Relaxed structures from a DFT study of an O vacancy in a stack of amorphous Al2O3 between TiN(001) electrodes

They can include metastable forms and reference structures, such as a clean host or a free molecule. Learned potentials proposed many of the starting structures, and made any amorphous part.

A periodic cell (Al68N65O101Ti65), relaxed in r2SCAN:
299
Lattice="10.79 0 0 0 10.79 0 0.0712 -0.8978 25.9764" pbc="T T T"
N 6.668 0.22 0.044
N 8.284 2.711 0.032
Ti 10.265 3.098 0.032
Ti 7.8 4.774 -0.002
Ti 1.205 5.687 0.025
Ti 9.511 7.322 0.038
N 0.832 7.699 0.018
N 9.117 9.343 0.037
Ti 8.688 0.61 0.068
Ti 2.067 1.433 0.096
Ti 5.486 6.505 0.059
N 7.476 6.907 0.07
Ti 2.901 8.156 0.096
Ti 7.113 8.974 0.134
Ti 0.345 9.697 0.117
Ti 4.636 10.624 0.093
N 3.734 3.972 2.042
Ti 3.325 6.042 2.01
Ti 6.645 0.246 2.149
N 8.721 0.645 2.147
Ti 10.789 1.071 2.112
N 2.072 1.48 2.109
Ti 4.144 1.902 2.06
N 6.223 2.312 2.083
Ti 8.299 2.724 2.136
N 10.369 3.137 2.09
Ti 1.654 3.555 2.051
Ti 5.811 4.387 2.098
N 7.879 4.794 2.107
Ti 9.948 5.2 2.086
N 1.246 5.624 2.07
N 5.401 6.462 2.11
Ti 7.468 6.865 2.147
N 9.547 7.28 2.131
Ti 0.845 7.688 2.121
N 2.907 8.117 2.122
Ti 4.983 8.543 2.102
N 7.058 8.951 2.132
Ti 2.493 10.19 2.089
N 4.568 10.617 2.116
Ti 9.14 9.348 2.174
N 0.422 9.77 2.15
N 6.646 0.236 4.249
N 10.79 1.064 4.224
Ti 2.074 1.479 4.192
N 4.154 1.899 4.201
Ti 6.231 2.313 4.228
N 8.304 2.723 4.223
Ti 10.374 3.143 4.201
N 1.661 3.555 4.195
Ti 3.735 3.973 4.192
N 5.809 4.385 4.2
Ti 7.881 4.796 4.231
N 9.962 5.21 4.202
Ti 1.259 5.632 4.207
N 3.32 6.042 4.196
Ti 5.38 6.455 4.208
N 7.474 6.873 4.246
N 0.83 7.697 4.249
Ti 2.909 8.113 4.209
N 4.984 8.534 4.205
Ti 0.423 9.772 4.239
N 2.493 10.193 4.208
Ti 4.557 10.617 4.211
Ti 8.727 0.652 4.258
Ti 9.554 7.278 4.26
Ti 7.059 8.948 4.263
N 9.131 9.362 4.277
N 4.562 -0.179 6.309
Ti 10.796 1.068 6.341
N 2.077 1.48 6.297
Ti 4.146 1.911 6.329
N 6.23 2.309 6.303
Ti 8.308 2.719 6.328
N 10.383 3.146 6.343
Ti 1.671 3.568 6.329
N 3.733 3.969 6.285
Ti 5.785 4.381 6.299
N 7.891 4.802 6.325
Ti 9.992 5.225 6.314
N 1.252 5.63 6.321
N 5.392 6.458 6.31
N 2.904 8.113 6.333
Ti 4.975 8.53 6.317
N 7.055 8.947 6.342
N 0.417 9.774 6.345
Ti 2.487 10.194 6.331
Ti 6.644 0.215 6.351
N 8.721 0.65 6.367
Ti 3.317 6.024 6.37
Ti 7.475 6.891 6.359
N 9.551 7.286 6.364
Ti 0.832 7.691 6.374
Ti 9.135 9.362 6.376
Ti 4.487 -0.244 8.34
Ti 2.005 1.416 8.33
Ti 6.3 2.387 8.318
Ti 3.808 3.964 8.322
Ti 7.898 4.754 8.346
Ti 5.395 6.453 8.339
Ti 8.81 0.717 8.408
Ti 10.298 3.183 8.426
N 5.826 4.38 8.432
N 9.96 5.236 8.411
Ti 1.218 5.654 8.358
Ti 9.563 7.226 8.38
Ti 2.95 8.177 8.409
N 4.98 8.531 8.443
Ti 6.975 8.936 8.365
Ti 0.467 9.783 8.38
N 6.64 0.232 8.541
N 10.797 1.068 8.502
N 4.155 1.897 8.503
N 8.313 2.731 8.501
N 1.653 3.573 8.496
N 2.477 10.2 8.48
N 3.355 6.031 8.589
N 7.472 6.865 8.608
N 9.142 9.345 8.591
N 0.819 7.686 8.662
Al 6.578 0.36 10.419
Al 4.131 1.897 10.429
Al 1.637 3.506 10.424
O 3.528 3.887 10.444
O 4.655 -0.053 10.47
O 2.197 1.601 10.459
O 6.098 2.228 10.482
O 10.606 3.57 10.51
Al 3.538 5.871 10.506
Al 7.213 6.817 10.505
O 7.224 8.805 10.515
O 8.52 0.346 10.598
O 7.87 5.004 10.625
O 5.403 6.414 10.627
O 2.819 8.118 10.558
Al 9.141 9.316 10.576
O 0.294 9.611 10.614
O 1.571 5.798 10.748
Al 0.922 7.773 10.698
O 9.677 7.489 10.881
Al 1.225 0.24 11.184
Al 6.835 3.645 11.315
Al 9.373 4.351 11.449
Al 3.778 9.387 11.369
O 8.358 2.899 11.941
O 10.729 1.134 12.041
Al 8.917 1.197 12.122
O 6.633 0.051 12.195
O 4.348 1.899 12.238
O 1.67 3.436 12.23
O 2.477 10.304 12.231
O 3.574 6.007 12.326
Al 6.866 9.005 12.324
O 7.272 7.098 12.374
O 5.061 8.62 12.419
Al 5.346 6.453 12.531
O 8.737 9.176 12.538
O 5.964 4.585 12.569
Al 1.825 5.877 12.563
Al 9.185 7.27 12.747
O 0.965 7.507 12.671
O 9.763 5.452 12.842
Al 3.109 2.786 12.994
Al 0.598 2.298 13.142
Al 5.539 0.958 13.212
O 8.883 0.649 13.848
O 2.054 1.618 13.851
O 1.478 5.007 14.036
Al 2.678 -0.16 14.097
O 4.498 -0.087 14.111
O 6.408 2.162 14.063
Al 5.715 3.703 14.066
O 10.124 2.958 14.176
O 3.918 3.659 14.278
O 5.195 7.002 14.286
Al 1.315 8.283 14.261
O 2.983 8.769 14.343
Al 8.619 9.689 14.341
Al 4.783 8.826 14.373
Al 10.584 4.687 14.484
O 6.799 9.423 14.505
O 9.315 7.975 14.574
O 0.795 9.977 14.666
Al 9.089 1.679 15.287
O 6.261 4.742 15.391
Al 2.614 4.081 15.463
O 0.881 7.148 15.533
O 9.394 5.464 15.553
Al 4.929 5.949 15.616
O 3.208 5.659 15.935
O 2.686 0.472 15.964
O 8.405 -0.103 16.141
O 0.925 3.983 16.074
Al 9.964 7.14 16.114
Al 0.973 0.086 16.155
Al 7.923 4.732 16.2
Al 6.456 10.102 16.236
O 8.109 2.892 16.301
O 4.925 9.099 16.264
O 10.578 1.431 16.366
O 5.801 1.031 16.625
Al 4.013 1.33 16.75
O 3.457 3.053 16.859
Al 1.821 6.245 16.929
O 5.175 6.554 17.213
O 9.898 8.612 17.225
Al 0.344 2.881 17.277
Al 6.792 2.278 17.425
Al 4.216 8.044 17.502
O 7.731 5.716 17.584
O 2.46 7.822 17.601
O 1.078 -0.592 17.804
O 0.188 6.537 17.752
O 7.084 9.45 17.838
Al 8.808 9.885 17.761
O 5.985 3.676 18.149
Al 0.766 8.396 18.118
Al 6.161 5.49 18.237
O 1.956 4.99 18.317
O 3.832 0.761 18.396
O 1.522 2.212 18.412
O 10.069 3.78 18.383
Al 2.849 3.492 18.583
Al 2.088 0.556 18.678
O 7.875 1.503 18.703
Al 0.23 5.281 19.099
O 4.807 8.147 19.142
Al 8.894 2.853 19.33
Al 6.344 8.913 19.359
O 9.335 9.939 19.5
O 5.384 5.556 19.821
O 0.557 8.258 19.88
O 9.664 6.155 20.044
O 5.719 1.943 20.11
O 3.715 3.319 20.106
O 5.769 -0.452 20.172
Al 4.322 0.754 20.214
Al 6.977 0.821 20.211
Al 5.649 3.724 20.159
O 7.761 3.889 20.157
O 7.59 8.012 20.172
Al 9.499 8.002 20.239
O 2.48 0.248 20.283
O 9.987 1.918 20.374
Al 4.369 6.959 20.498
O 0.906 4.446 20.629
Al 9.657 0.217 20.915
Al 8.672 5.106 21.068
Al 1.957 7.953 21.073
Al 0.175 2.982 21.428
O 7.991 0.36 21.564
O 5.38 7.593 21.838
Al 7.295 7.693 21.949
O 0.163 0.073 22.03
Al 2.02 0.358 21.975
O 3.977 1.121 21.991
Al 3.74 3.123 22.024
O 5.524 3.742 21.989
O 9.223 8.179 21.992
O 1.709 2.332 22.053
O 9.707 4.076 22.086
O 7.506 5.915 22.069
O 2.355 9.325 22.116
Al 1.445 5.23 22.16
O 0.963 6.904 22.186
O 3.152 4.895 22.405
Al 6.592 4.692 23.056
Al 10.437 7.642 23.172
Al 7.411 -0.196 23.272
O 6.849 8.836 23.314
Al 5.073 8.195 23.538
O 0.94 4.373 23.683
Al 4.431 0.901 23.782
O 6.218 0.981 23.819
O 3.55 2.676 23.84
Al 10.714 0.126 23.887
O 1.97 0.403 23.866
Al 1.62 2.565 23.939
Al 9.759 4.449 23.88
Al 3.724 5.66 23.889
O 5.475 5.73 23.93
O 3.331 7.426 23.854
Al 2.464 9.194 23.905
O 4.297 9.798 23.898
O 8.964 -0.228 24.02
O 10.653 2.012 23.95
O 7.952 4.043 23.978
O 9.729 6.269 23.973
O 0.524 8.972 23.997
N 3.377 5.173 25.692
N 4.23 0.98 25.826
N 10.002 4.287 25.846
N 5.128 7.705 25.845
N 10.855 0.136 25.937
N 1.724 2.638 25.877
N 5.876 3.49 25.926
N 2.541 9.275 25.894
Ti 6.37 1.404 25.96
Ti 3.893 3.07 25.952

A periodic cell (Al68N65O101Ti65), relaxed in HSE06:
299
Lattice="10.79 0 0 0 10.79 0 0.0712 -0.8978 25.9764" pbc="T T T"
Ti 6.31 2.336 0.019
N 8.291 2.715 0.05
Ti 3.849 3.946 0.006
Ti 7.787 4.779 0.026
N 0.838 7.703 0.022
N 6.678 0.213 0.064
Ti 8.681 0.597 0.096
Ti 2.066 1.417 0.127
Ti 10.252 3.101 0.067
Ti 1.224 5.711 0.055
Ti 5.474 6.472 0.089
N 7.473 6.916 0.108
Ti 9.549 7.347 0.064
Ti 2.864 8.175 0.119
N 9.109 9.35 0.052
Ti 0.335 9.688 0.142
Ti 4.662 10.647 0.123
Ti 7.139 8.962 0.166
Ti 3.327 6.045 1.996
Ti 0.029 1.105 2.128
N 2.073 1.48 2.129
Ti 4.115 1.899 2.062
N 6.225 2.313 2.095
Ti 8.336 2.72 2.143
N 10.369 3.144 2.101
Ti 1.626 3.563 2.07
N 3.736 3.977 2.054
Ti 5.824 4.409 2.115
N 7.883 4.795 2.122
Ti 9.951 5.184 2.108
N 1.245 5.632 2.087
N 5.405 6.464 2.126
N 9.55 7.28 2.141
Ti 0.848 7.675 2.129
N 2.91 8.116 2.135
Ti 5.004 8.541 2.133
Ti 2.522 10.187 2.079
N 4.564 10.619 2.133
Ti 6.624 0.228 2.163
N 8.728 0.651 2.157
Ti 7.466 6.888 2.162
N 7.061 8.956 2.152
Ti 9.125 9.352 2.193
N 0.43 9.771 2.161
N 10.785 1.067 4.225
Ti 2.062 1.45 4.185
N 4.15 1.898 4.207
Ti 6.257 2.333 4.228
N 8.306 2.721 4.22
Ti 10.339 3.154 4.18
N 1.66 3.556 4.196
Ti 3.773 3.951 4.194
N 5.803 4.386 4.204
Ti 7.844 4.775 4.238
N 9.962 5.212 4.2
Ti 1.29 5.664 4.205
N 3.322 6.041 4.198
Ti 5.355 6.436 4.204
N 7.472 6.877 4.243
N 0.826 7.696 4.247
Ti 2.889 8.143 4.21
N 4.986 8.538 4.201
Ti 0.442 9.751 4.233
N 2.496 10.201 4.206
Ti 4.545 10.641 4.202
N 6.646 0.233 4.252
Ti 8.731 0.663 4.267
Ti 9.567 7.276 4.269
Ti 7.056 8.952 4.269
N 9.126 9.365 4.285
N 4.56 -0.177 6.302
Ti 6.645 0.178 6.342
Ti 10.793 1.075 6.324
N 2.074 1.478 6.281
Ti 4.129 1.944 6.328
N 6.22 2.31 6.288
Ti 8.294 2.713 6.332
N 10.379 3.147 6.335
Ti 1.68 3.565 6.307
N 3.728 3.969 6.261
Ti 5.754 4.396 6.282
N 7.883 4.807 6.313
Ti 10.016 5.23 6.295
N 1.243 5.629 6.291
N 5.38 6.455 6.297
N 9.561 7.281 6.341
N 2.897 8.106 6.323
Ti 4.988 8.515 6.29
N 7.052 8.938 6.328
N 0.411 9.778 6.328
Ti 2.486 10.209 6.346
N 8.718 0.65 6.354
Ti 3.287 5.983 6.374
Ti 7.489 6.92 6.359
Ti 0.82 7.688 6.371
Ti 9.114 9.355 6.352
Ti 4.45 -0.25 8.32
Ti 1.984 1.382 8.306
Ti 6.316 2.392 8.292
Ti 3.811 3.945 8.292
Ti 7.886 4.727 8.316
Ti 1.23 5.67 8.321
Ti 5.386 6.442 8.31
Ti 9.543 7.208 8.341
Ti 6.949 8.945 8.337
Ti 8.814 0.739 8.374
Ti 10.263 3.214 8.404
N 5.813 4.378 8.409
N 9.953 5.237 8.386
Ti 2.944 8.21 8.382
N 4.98 8.529 8.419
Ti 0.491 9.753 8.353
N 6.633 0.231 8.513
N 10.791 1.066 8.468
N 4.146 1.892 8.477
N 8.316 2.722 8.503
N 1.643 3.577 8.464
N 2.464 10.201 8.495
N 3.356 6.029 8.565
N 7.455 6.864 8.577
N 0.81 7.677 8.627
N 9.135 9.344 8.556
O 4.652 -0.057 10.441
Al 6.571 0.368 10.39
O 2.185 1.596 10.424
Al 4.121 1.9 10.401
Al 1.63 3.49 10.391
O 3.515 3.881 10.408
O 6.091 2.23 10.455
O 10.6 3.574 10.475
Al 3.525 5.862 10.479
Al 7.198 6.805 10.475
O 2.812 8.123 10.527
O 7.227 8.792 10.473
Al 9.138 9.312 10.533
O 8.514 0.341 10.573
O 7.865 4.995 10.598
O 5.395 6.407 10.6
O 0.291 9.612 10.579
O 1.564 5.81 10.731
Al 0.92 7.769 10.68
O 9.691 7.497 10.865
Al 1.22 0.235 11.161
Al 6.833 3.639 11.299
Al 3.771 9.385 11.348
Al 9.369 4.347 11.425
O 8.359 2.892 11.917
O 10.723 1.127 12.023
Al 8.911 1.185 12.107
O 6.626 0.044 12.164
O 4.335 1.898 12.209
O 1.662 3.419 12.203
O 2.472 10.301 12.208
O 3.57 6.001 12.296
O 7.267 7.094 12.338
Al 6.861 8.995 12.267
O 5.062 8.613 12.391
O 5.959 4.582 12.547
Al 1.822 5.88 12.544
Al 5.337 6.453 12.505
O 8.714 9.171 12.519
Al 9.18 7.272 12.72
O 0.974 7.508 12.664
O 9.754 5.45 12.817
Al 3.098 2.778 12.978
Al 0.593 2.289 13.126
Al 5.527 0.952 13.18
O 8.881 0.641 13.84
O 2.049 1.61 13.835
O 6.389 2.161 14.025
Al 5.703 3.702 14.043
O 1.471 4.998 14.011
Al 2.679 -0.167 14.084
O 4.497 -0.094 14.085
O 10.126 2.95 14.166
O 3.908 3.649 14.263
O 5.193 6.997 14.266
Al 1.329 8.28 14.255
O 2.996 8.767 14.326
Al 8.596 9.681 14.323
Al 4.796 8.829 14.364
Al 10.581 4.683 14.465
O 6.79 9.428 14.52
O 9.321 7.981 14.555
O 0.828 9.977 14.67
Al 9.1 1.66 15.29
O 6.256 4.735 15.37
Al 2.616 4.075 15.459
O 9.393 5.467 15.537
O 0.89 7.149 15.531
Al 4.93 5.949 15.602
O 3.207 5.653 15.925
O 2.706 0.482 15.96
O 8.412 -0.102 16.146
O 0.928 3.987 16.066
Al 9.975 7.145 16.097
Al 0.999 0.088 16.159
Al 7.92 4.723 16.181
Al 6.455 10.1 16.245
O 8.109 2.882 16.29
O 4.928 9.087 16.268
O 10.594 1.429 16.363
O 5.803 1.031 16.636
Al 4.016 1.339 16.765
O 3.456 3.057 16.863
Al 1.823 6.233 16.931
O 5.172 6.536 17.207
O 9.911 8.608 17.223
Al 0.354 2.886 17.276
Al 6.803 2.275 17.432
Al 4.226 8.028 17.507
O 7.718 5.691 17.569
O 2.47 7.804 17.61
O 1.105 -0.599 17.806
O 0.195 6.533 17.754
O 7.095 9.449 17.843
Al 8.818 9.876 17.763
Al 0.776 8.385 18.123
O 5.985 3.66 18.165
Al 6.156 5.47 18.234
O 1.949 4.974 18.323
O 3.832 0.786 18.415
O 1.524 2.207 18.412
O 10.077 3.772 18.393
Al 2.852 3.481 18.592
Al 2.094 0.558 18.694
O 7.875 1.517 18.725
Al 0.232 5.276 19.109
O 4.829 8.135 19.145
Al 8.897 2.862 19.351
Al 6.353 8.923 19.368
O 9.346 9.946 19.506
O 5.386 5.553 19.823
O 0.566 8.253 19.888
O 3.716 3.312 20.123
O 9.667 6.157 20.054
O 5.766 -0.436 20.16
Al 4.321 0.783 20.235
Al 6.98 0.827 20.229
O 5.728 1.955 20.159
Al 5.648 3.732 20.184
O 7.772 3.903 20.179
O 7.596 8.031 20.197
O 2.484 0.271 20.304
Al 9.509 8.002 20.26
O 9.978 1.93 20.408
Al 4.387 6.965 20.517
O 0.899 4.451 20.653
Al 9.654 0.222 20.933
Al 8.682 5.115 21.092
Al 1.965 7.955 21.093
Al 0.171 2.989 21.463
O 7.988 0.351 21.582
O 5.384 7.591 21.87
Al 2.018 0.368 22
O 3.975 1.13 22.018
O 5.522 3.765 22.013
Al 7.295 7.702 21.969
O 9.233 8.173 22.011
O 0.158 0.088 22.055
O 1.707 2.345 22.089
Al 3.741 3.128 22.056
O 9.713 4.092 22.123
O 7.514 5.923 22.092
O 2.35 9.333 22.136
Al 1.442 5.228 22.188
O 0.97 6.906 22.206
O 3.149 4.897 22.439
Al 6.598 4.708 23.083
Al 10.447 7.646 23.194
Al 7.411 -0.194 23.305
O 6.853 8.839 23.335
Al 5.079 8.188 23.585
O 0.942 4.383 23.718
Al 4.432 0.9 23.808
Al 10.716 0.138 23.916
O 1.972 0.405 23.891
O 6.219 0.98 23.856
O 3.557 2.676 23.873
Al 9.765 4.462 23.918
Al 3.726 5.666 23.918
O 3.331 7.43 23.891
Al 2.468 9.207 23.925
O 4.302 9.798 23.927
O 10.657 2.02 23.989
Al 1.621 2.571 23.977
O 7.955 4.062 24.017
O 5.478 5.735 23.966
O 9.738 6.282 24.012
O 0.526 8.976 24.027
O 8.964 -0.218 24.056
N 3.381 5.176 25.72
N 4.234 0.977 25.853
N 1.735 2.636 25.909
N 5.877 3.494 25.936
N 10.015 4.289 25.881
N 5.142 7.719 25.866
N 2.544 9.287 25.913
N 10.854 0.144 25.965
